Relaxed structures from a DFT study of RhCp(CO)2 adsorbed on Rh(111) precovered with 5.1 H per nm²

They can include metastable forms and reference structures, such as a clean host or a free molecule. Learned potentials proposed many of the starting structures, and made any amorphous part.

A slab (C7H13O2Rh101), relaxed in rev-vdW-DF2 with the first 50 atoms held:
123
Lattice="13.4753 0 0 -6.7377 11.67 0 0 0 25" pbc="T T F"
Rh 0 1.556 6
Rh 2.695 1.556 6
Rh 5.39 1.556 6
Rh 8.085 1.556 6
Rh 10.78 1.556 6
Rh -1.347 3.89 6
Rh 1.348 3.89 6
Rh 4.043 3.89 6
Rh 6.738 3.89 6
Rh 9.433 3.89 6
Rh -2.695 6.224 6
Rh 0 6.224 6
Rh 2.695 6.224 6
Rh 5.39 6.224 6
Rh 8.085 6.224 6
Rh -4.043 8.558 6
Rh -1.347 8.558 6
Rh 1.348 8.558 6
Rh 4.043 8.558 6
Rh 6.738 8.558 6
Rh -5.39 10.892 6
Rh -2.695 10.892 6
Rh 0 10.892 6
Rh 2.695 10.892 6
Rh 5.39 10.892 6
Rh 1.348 0.778 8.2
Rh 4.043 0.778 8.2
Rh 6.738 0.778 8.2
Rh 9.433 0.778 8.2
Rh 12.128 0.778 8.2
Rh 0 3.112 8.2
Rh 2.695 3.112 8.2
Rh 5.39 3.112 8.2
Rh 8.085 3.112 8.2
Rh 10.78 3.112 8.2
Rh -1.347 5.446 8.2
Rh 1.348 5.446 8.2
Rh 4.043 5.446 8.2
Rh 6.738 5.446 8.2
Rh 9.433 5.446 8.2
Rh -2.695 7.78 8.2
Rh 0 7.78 8.2
Rh 2.695 7.78 8.2
Rh 5.39 7.78 8.2
Rh 8.085 7.78 8.2
Rh -4.043 10.114 8.2
Rh -1.347 10.114 8.2
Rh 1.348 10.114 8.2
Rh 4.043 10.114 8.2
Rh 6.738 10.114 8.2
Rh 2.696 -0.001 10.364
Rh 8.091 0 10.365
Rh 10.779 0.002 10.375
Rh 13.471 0.001 10.365
Rh 1.345 2.333 10.364
Rh 4.048 2.334 10.359
Rh 6.744 2.33 10.364
Rh 9.436 2.329 10.367
Rh 12.11 2.324 10.393
Rh -0.002 4.663 10.362
Rh 2.7 4.667 10.361
Rh 5.396 4.665 10.363
Rh 8.091 4.663 10.364
Rh 10.781 4.663 10.368
Rh -4.038 6.999 10.365
Rh -1.345 6.999 10.365
Rh 1.351 7.005 10.365
Rh 4.043 7.005 10.363
Rh 6.739 6.999 10.353
Rh -5.391 9.337 10.362
Rh -2.691 9.334 10.363
Rh 0.003 9.336 10.362
Rh 5.386 9.339 10.358
Rh 2.693 9.358 10.393
Rh -1.341 11.667 10.363
Rh 5.401 1.536 12.538
Rh 0.016 1.581 12.548
Rh 2.722 1.565 12.546
Rh 8.075 1.559 12.512
Rh 1.357 3.881 12.526
Rh 6.764 3.884 12.546
Rh 5.417 6.242 12.546
Rh 8.061 6.232 12.546
Rh -1.361 8.547 12.55
Rh 4.058 8.545 12.524
Rh 6.743 8.526 12.544
Rh -4.039 8.558 12.529
Rh 5.391 10.876 12.535
Rh -1.322 3.88 12.553
Rh 4.02 3.877 12.581
Rh 9.424 3.874 12.558
Rh 0.011 6.222 12.575
Rh 2.697 6.22 12.576
Rh -2.698 6.254 12.585
Rh 1.344 8.56 12.558
Rh -5.359 10.872 12.577
Rh -2.709 10.899 12.553
Rh 0.01 10.893 12.554
Rh 10.823 1.576 12.712
Rh 2.697 10.845 12.721
H 1.401 0.768 13.54
H 5.394 3.09 13.535
H 9.412 5.458 13.542
H -1.35 10.111 13.544
H 6.764 10.079 13.539
H 4.06 5.449 13.552
H -1.337 5.46 13.56
H 1.35 7.016 13.574
C 11.211 1.426 14.602
C 3.006 10.588 14.613
Rh 9.205 0.921 14.811
H 6.209 1.167 15.345
O 12.056 1.552 15.418
H 7.634 3.472 15.38
O 3.301 9.792 15.434
C 7.171 1.321 15.831
C 7.92 2.533 15.85
C 7.914 0.335 16.559
C 9.123 2.293 16.595
H 0.878 10.97 16.71
H 9.911 3.02 16.775
C 9.108 0.943 17.06
H 9.881 0.455 17.647

A slab (C7H13O2Rh101), relaxed in rev-vdW-DF2 with the first 50 atoms held:
123
Lattice="13.4753 0 0 -6.7377 11.67 0 0 0 25" pbc="T T F"
Rh 0 1.556 6
Rh 2.695 1.556 6
Rh 5.39 1.556 6
Rh 8.085 1.556 6
Rh 10.78 1.556 6
Rh -1.347 3.89 6
Rh 1.348 3.89 6
Rh 4.043 3.89 6
Rh 6.738 3.89 6
Rh 9.433 3.89 6
Rh -2.695 6.224 6
Rh 0 6.224 6
Rh 2.695 6.224 6
Rh 5.39 6.224 6
Rh 8.085 6.224 6
Rh -4.043 8.558 6
Rh -1.347 8.558 6
Rh 1.348 8.558 6
Rh 4.043 8.558 6
Rh 6.738 8.558 6
Rh -5.39 10.892 6
Rh -2.695 10.892 6
Rh 0 10.892 6
Rh 2.695 10.892 6
Rh 5.39 10.892 6
Rh 1.348 0.778 8.2
Rh 4.043 0.778 8.2
Rh 6.738 0.778 8.2
Rh 9.433 0.778 8.2
Rh 12.128 0.778 8.2
Rh 0 3.112 8.2
Rh 2.695 3.112 8.2
Rh 5.39 3.112 8.2
Rh 8.085 3.112 8.2
Rh 10.78 3.112 8.2
Rh -1.347 5.446 8.2
Rh 1.348 5.446 8.2
Rh 4.043 5.446 8.2
Rh 6.738 5.446 8.2
Rh 9.433 5.446 8.2
Rh -2.695 7.78 8.2
Rh 0 7.78 8.2
Rh 2.695 7.78 8.2
Rh 5.39 7.78 8.2
Rh 8.085 7.78 8.2
Rh -4.043 10.114 8.2
Rh -1.347 10.114 8.2
Rh 1.348 10.114 8.2
Rh 4.043 10.114 8.2
Rh 6.738 10.114 8.2
Rh 8.091 0.002 10.363
Rh 10.777 0 10.37
Rh 1.346 2.33 10.355
Rh 4.051 2.334 10.358
Rh 6.741 2.333 10.365
Rh 9.434 2.328 10.364
Rh 12.108 2.321 10.389
Rh -0.001 4.663 10.354
Rh 2.704 4.667 10.359
Rh 5.396 4.669 10.372
Rh 8.085 4.667 10.365
Rh 10.777 4.666 10.353
Rh -1.35 7.005 10.361
Rh 1.353 7.008 10.354
Rh 4.049 7.004 10.371
Rh 6.737 6.998 10.376
Rh 9.429 7.004 10.372
Rh -2.696 9.334 10.374
Rh 0 9.338 10.362
Rh 5.39 9.335 10.36
Rh 8.088 9.329 10.371
Rh 2.697 9.357 10.39
Rh -4.037 11.664 10.363
Rh -1.342 11.665 10.363
Rh 6.734 11.667 10.351
Rh 5.397 1.538 12.538
Rh 0.028 1.562 12.518
Rh 2.688 1.565 12.527
Rh 8.086 1.557 12.512
Rh -1.332 3.907 12.522
Rh 1.337 3.881 12.523
Rh 9.46 3.901 12.529
Rh -2.673 6.186 12.549
Rh 0.015 6.211 12.521
Rh 2.654 6.217 12.544
Rh 1.351 8.529 12.522
Rh 4.03 8.561 12.54
Rh -5.409 10.925 12.547
Rh 0.017 10.894 12.55
Rh 5.425 10.895 12.51
Rh 3.998 3.86 12.582
Rh 6.778 3.857 12.569
Rh 5.376 6.218 12.62
Rh 8.114 6.193 12.579
Rh -1.303 8.534 12.581
Rh -4.043 8.553 12.611
Rh 6.729 8.593 12.581
Rh -2.693 10.939 12.582
Rh 10.825 1.584 12.731
Rh 2.698 10.852 12.721
H 5.391 3.07 13.537
H -2.656 7.742 13.545
H -1.321 10.123 13.544
H -4.055 10.158 13.545
H 3.991 5.434 13.553
H 6.77 5.408 13.557
H 5.382 7.796 13.559
H 8.086 7.78 13.555
C 11.208 1.455 14.617
C 3.021 10.588 14.608
Rh 9.195 0.913 14.814
H 7.446 3.356 15.339
H 6.212 0.945 15.41
O 12.036 1.595 15.447
O 3.332 9.797 15.428
C 7.817 2.46 15.832
C 7.167 1.191 15.87
C 9.053 2.34 16.547
C 8 0.295 16.621
H 9.786 3.132 16.68
H 1.049 10.916 16.814
C 9.153 1.009 17.064
H 9.977 0.606 17.646

A slab (C7H13O2Rh101), relaxed in rev-vdW-DF2 with the first 50 atoms held:
123
Lattice="13.4753 0 0 -6.7377 11.67 0 0 0 25" pbc="T T F"
Rh 0 1.556 6
Rh 2.695 1.556 6
Rh 5.39 1.556 6
Rh 8.085 1.556 6
Rh 10.78 1.556 6
Rh -1.347 3.89 6
Rh 1.348 3.89 6
Rh 4.043 3.89 6
Rh 6.738 3.89 6
Rh 9.433 3.89 6
Rh -2.695 6.224 6
Rh 0 6.224 6
Rh 2.695 6.224 6
Rh 5.39 6.224 6
Rh 8.085 6.224 6
Rh -4.043 8.558 6
Rh -1.347 8.558 6
Rh 1.348 8.558 6
Rh 4.043 8.558 6
Rh 6.738 8.558 6
Rh -5.39 10.892 6
Rh -2.695 10.892 6
Rh 0 10.892 6
Rh 2.695 10.892 6
Rh 5.39 10.892 6
Rh 1.348 0.778 8.2
Rh 4.043 0.778 8.2
Rh 6.738 0.778 8.2
Rh 9.433 0.778 8.2
Rh 12.128 0.778 8.2
Rh 0 3.112 8.2
Rh 2.695 3.112 8.2
Rh 5.39 3.112 8.2
Rh 8.085 3.112 8.2
Rh 10.78 3.112 8.2
Rh -1.347 5.446 8.2
Rh 1.348 5.446 8.2
Rh 4.043 5.446 8.2
Rh 6.738 5.446 8.2
Rh 9.433 5.446 8.2
Rh -2.695 7.78 8.2
Rh 0 7.78 8.2
Rh 2.695 7.78 8.2
Rh 5.39 7.78 8.2
Rh 8.085 7.78 8.2
Rh -4.043 10.114 8.2
Rh -1.347 10.114 8.2
Rh 1.348 10.114 8.2
Rh 4.043 10.114 8.2
Rh 6.738 10.114 8.2
Rh 8.089 4.666 10.349
Rh 0.006 0.002 10.367
Rh 2.694 0.002 10.376
Rh 5.385 0 10.365
Rh -1.343 2.333 10.364
Rh 1.349 2.33 10.366
Rh 4.024 2.323 10.392
Rh 6.735 2.329 10.363
Rh 9.438 2.33 10.357
Rh -2.689 4.665 10.363
Rh 0.005 4.662 10.371
Rh 2.695 4.663 10.368
Rh 5.387 4.663 10.362
Rh -4.041 7.006 10.362
Rh -1.343 6.998 10.362
Rh 1.35 6.997 10.366
Rh 4.044 7 10.361
Rh 6.742 7.007 10.36
Rh -2.698 9.339 10.359
Rh 0 9.336 10.363
Rh 2.698 9.334 10.363
Rh 5.395 9.337 10.362
Rh -5.389 9.36 10.4
Rh 1.348 11.667 10.364
Rh 4.051 11.667 10.363
Rh 10.784 1.533 12.539
Rh -0.011 1.559 12.511
Rh 5.409 1.585 12.545
Rh 8.113 1.565 12.547
Rh 6.757 3.899 12.524
Rh 9.399 3.894 12.549
Rh -2.708 6.237 12.547
Rh 5.415 6.233 12.546
Rh 8.092 6.183 12.542
Rh -4.014 8.539 12.547
Rh -1.34 8.537 12.546
Rh 1.354 8.56 12.529
Rh -2.697 10.877 12.534
Rh -1.334 3.865 12.576
Rh 1.352 3.869 12.558
Rh 4.072 3.88 12.551
Rh 0.003 6.251 12.578
Rh 2.703 6.253 12.582
Rh 4.042 8.539 12.554
Rh 6.713 8.548 12.553
Rh 0.031 10.876 12.579
Rh 2.684 10.897 12.553
Rh 5.403 10.892 12.553
Rh 2.742 1.579 12.711
Rh -5.387 10.859 12.736
H 6.793 0.775 13.542
H 10.764 3.086 13.535
H -1.358 5.457 13.538
H 1.355 5.465 13.548
H 4.081 5.467 13.543
H 8.074 7.73 13.514
H -1.325 10.086 13.542
H 4.046 10.108 13.543
C 3.123 1.471 14.606
C -5.047 10.631 14.628
Rh 1.119 0.955 14.814
H -0.638 3.403 15.318
H 11.609 0.991 15.424
O 3.962 1.62 15.424
O -4.72 9.86 15.459
C -0.262 2.513 15.818
C 12.566 1.244 15.876
C 0.978 2.403 16.528
C -0.073 0.359 16.634
H 1.711 3.198 16.649
H 6.454 10.982 16.842
C 1.082 1.079 17.062
H 1.909 0.684 17.645

A slab (C7H13O2Rh101), relaxed in rev-vdW-DF2 with the first 50 atoms held:
123
Lattice="13.4753 0 0 -6.7377 11.67 0 0 0 25" pbc="T T F"
Rh 0 1.556 6
Rh 2.695 1.556 6
Rh 5.39 1.556 6
Rh 8.085 1.556 6
Rh 10.78 1.556 6
Rh -1.347 3.89 6
Rh 1.348 3.89 6
Rh 4.043 3.89 6
Rh 6.738 3.89 6
Rh 9.433 3.89 6
Rh -2.695 6.224 6
Rh 0 6.224 6
Rh 2.695 6.224 6
Rh 5.39 6.224 6
Rh 8.085 6.224 6
Rh -4.043 8.558 6
Rh -1.347 8.558 6
Rh 1.348 8.558 6
Rh 4.043 8.558 6
Rh 6.738 8.558 6
Rh -5.39 10.892 6
Rh -2.695 10.892 6
Rh 0 10.892 6
Rh 2.695 10.892 6
Rh 5.39 10.892 6
Rh 1.348 0.778 8.2
Rh 4.043 0.778 8.2
Rh 6.738 0.778 8.2
Rh 9.433 0.778 8.2
Rh 12.128 0.778 8.2
Rh 0 3.112 8.2
Rh 2.695 3.112 8.2
Rh 5.39 3.112 8.2
Rh 8.085 3.112 8.2
Rh 10.78 3.112 8.2
Rh -1.347 5.446 8.2
Rh 1.348 5.446 8.2
Rh 4.043 5.446 8.2
Rh 6.738 5.446 8.2
Rh 9.433 5.446 8.2
Rh -2.695 7.78 8.2
Rh 0 7.78 8.2
Rh 2.695 7.78 8.2
Rh 5.39 7.78 8.2
Rh 8.085 7.78 8.2
Rh -4.043 10.114 8.2
Rh -1.347 10.114 8.2
Rh 1.348 10.114 8.2
Rh 4.043 10.114 8.2
Rh 6.738 10.114 8.2
Rh 0.005 0 10.366
Rh 2.694 0.001 10.377
Rh 5.385 0 10.365
Rh 8.085 -0.001 10.364
Rh -1.344 2.333 10.365
Rh 1.35 2.326 10.365
Rh 4.025 2.322 10.393
Rh 6.735 2.331 10.363
Rh 9.438 2.333 10.358
Rh -2.69 4.665 10.369
Rh 0.003 4.663 10.364
Rh 2.696 4.663 10.361
Rh 5.39 4.663 10.362
Rh 8.092 4.668 10.359
Rh -4.039 7.003 10.37
Rh -1.348 6.999 10.361
Rh 1.349 7 10.354
Rh 4.047 7.002 10.36
Rh 6.744 7.006 10.363
Rh -2.7 9.339 10.358
Rh -0.002 9.337 10.363
Rh 2.697 9.336 10.363
Rh 5.395 9.337 10.361
Rh -5.389 9.358 10.4
Rh 4.05 11.667 10.361
Rh 10.788 1.533 12.534
Rh -0.006 1.556 12.512
Rh 5.404 1.584 12.546
Rh 8.108 1.563 12.548
Rh 1.358 3.897 12.533
Rh 6.74 3.891 12.529
Rh 0.034 6.236 12.542
Rh 2.673 6.239 12.55
Rh 5.403 6.23 12.549
Rh -1.343 8.536 12.546
Rh 1.353 8.546 12.525
Rh 6.708 8.551 12.55
Rh -2.696 10.878 12.536
Rh -1.303 3.864 12.575
Rh 4.054 3.886 12.551
Rh 9.4 3.863 12.578
Rh 8.062 6.198 12.573
Rh -2.677 6.25 12.581
Rh 4.039 8.535 12.552
Rh -4.013 8.553 12.55
Rh 0.031 10.873 12.578
Rh 2.681 10.895 12.551
Rh 5.399 10.891 12.552
Rh 2.736 1.582 12.718
Rh -5.39 10.86 12.736
H 6.79 0.768 13.543
H 10.784 3.074 13.533
H 9.417 5.438 13.543
H -1.305 5.454 13.54
H 4.046 5.462 13.537
H 8.053 7.747 13.521
H -1.318 10.084 13.543
H 4.038 10.102 13.541
C 3.124 1.45 14.609
C -5.067 10.62 14.629
Rh 1.115 0.948 14.817
H 11.596 1.285 15.312
O 3.969 1.575 15.426
H -0.373 3.533 15.438
O -4.76 9.841 15.461
C 12.554 1.388 15.817
C -0.129 2.571 15.884
C 13.25 0.354 16.523
C 1.05 2.266 16.646
H 6.174 10.997 16.636
H 1.86 2.958 16.862
C 0.981 0.905 17.065
H 1.726 0.371 17.648
